Relaxed point defects in LiBiSr4Te3 (P4/nmm)

Each is one defect in a periodic cell, named by the atoms that it adds and removes. Nearby atoms may have rearranged, and its site needn't be the most stable one. Unless it was free, the lattice is the bulk crystal's, which may come from another functional.

One Te vacancy (Bi10Li10Sr40Te29), relaxed in r2SCAN+rVV10:
89
Lattice="9.4811 -4.7405 0 4.7405 9.4811 0 0 0 27.5991" pbc="T T T"
Bi 5.919 1.183 1.719
Bi 10.668 1.179 1.719
Bi 5.924 5.932 1.719
Bi 10.672 5.928 1.719
Bi 1.185 1.185 1.773
Sr 3.553 -1.184 2.326
Sr 8.298 -1.187 2.326
Sr 3.554 3.553 2.326
Sr 8.296 3.555 2.314
Sr 13.038 3.557 2.326
Sr 1.185 1.185 5.406
Sr 5.925 1.185 5.396
Sr 10.666 1.184 5.396
Sr 5.925 5.926 5.396
Sr 10.667 5.926 5.396
Te 3.557 -1.187 5.549
Te 8.295 -1.183 5.549
Te 3.557 3.557 5.549
Te 8.296 3.555 5.539
Te 13.035 3.554 5.549
Sr 3.554 -1.184 8.844
Sr 8.297 -1.186 8.844
Te 1.185 1.185 8.799
Te 5.926 1.185 8.783
Te 10.667 1.186 8.783
Sr 3.555 3.554 8.844
Sr 8.296 3.555 8.837
Sr 13.037 3.557 8.844
Te 5.925 5.925 8.783
Te 10.666 5.926 8.783
Sr 5.926 1.184 12.13
Sr 10.667 1.186 12.13
Sr 5.924 5.925 12.13
Sr 10.666 5.927 12.13
Te 3.553 -1.184 12.166
Te 8.298 -1.186 12.166
Sr 1.185 1.185 12.158
Te 3.555 3.553 12.166
Te 8.296 3.555 12.156
Te 13.037 3.557 12.166
Sr 3.549 -1.181 15.5
Sr 8.302 -1.189 15.5
Te 1.185 1.185 15.529
Te 5.928 1.181 15.464
Te 10.67 1.188 15.464
Sr 3.552 3.549 15.5
Sr 8.296 3.555 15.488
Sr 13.04 3.562 15.5
Te 5.922 5.923 15.464
Te 10.664 5.93 15.464
Te 3.547 -1.179 18.847
Te 8.304 -1.191 18.847
Sr 5.929 1.183 18.774
Sr 10.668 1.188 18.774
Te 3.549 3.547 18.847
Te 8.296 3.555 18.829
Te 13.042 3.564 18.847
Sr 5.924 5.923 18.774
Sr 10.663 5.927 18.774
Sr 1.185 1.185 18.903
Te 5.931 1.173 22.055
Te 10.679 1.191 22.055
Te 5.913 5.92 22.055
Te 10.661 5.938 22.055
Sr 3.537 -1.174 22.21
Sr 8.314 -1.197 22.21
Sr 3.544 3.537 22.21
Sr 8.296 3.555 22.209
Sr 13.048 3.574 22.21
Sr 1.185 1.185 25.006
Sr 5.927 1.183 25.267
Sr 10.668 1.186 25.267
Sr 5.924 5.925 25.267
Sr 10.665 5.927 25.267
Bi 3.545 -1.175 25.829
Bi 8.307 -1.195 25.829
Bi 3.545 3.545 25.829
Bi 13.047 3.566 25.829
Bi 8.296 3.555 25.855
Li 8.353 -3.555 27.56
Li 5.926 -1.185 27.585
Li 10.667 -1.242 27.56
Li 3.499 1.185 27.56
Li 8.299 1.177 27.588
Li 5.918 3.553 27.588
Li 10.674 3.558 27.588
Li 3.555 5.926 27.585
Li 8.293 5.933 27.588
Li 5.925 8.353 27.56
